Relaxed crystal structures

In2Nb2O7 (P1), relaxed in r2SCAN:
{"group": "P1", "cell": {"a": 5.546, "b": 5.134, "c": 8.35, "alpha": 106.39, "beta": 55.98, "gamma": 121.38}, "sites": [["In", "1a", 0.7688, 0.8844, 0.3468], ["In", "1a", 0.1689, -0.1188, 0.5854], ["Nb", "1a", 0.3236, 0.5419, -0.0687], ["Nb", "1a", 0.6096, 0.2168, 0.9999], ["O", "1a", 0.0805, 0.2357, 0.812], ["O", "1a", 0.7316, 0.5217, 0.7999], ["O", "1a", 0.4821, -0.1069, 0.8114], ["O", "1a", 0.8499, 0.5262, 0.1239], ["O", "1a", 0.207, 0.2383, 0.1166], ["O", "1a", 0.4587, 0.8656, 0.1148], ["O", "1a", 0.0583, 0.036, 0.4553]]}
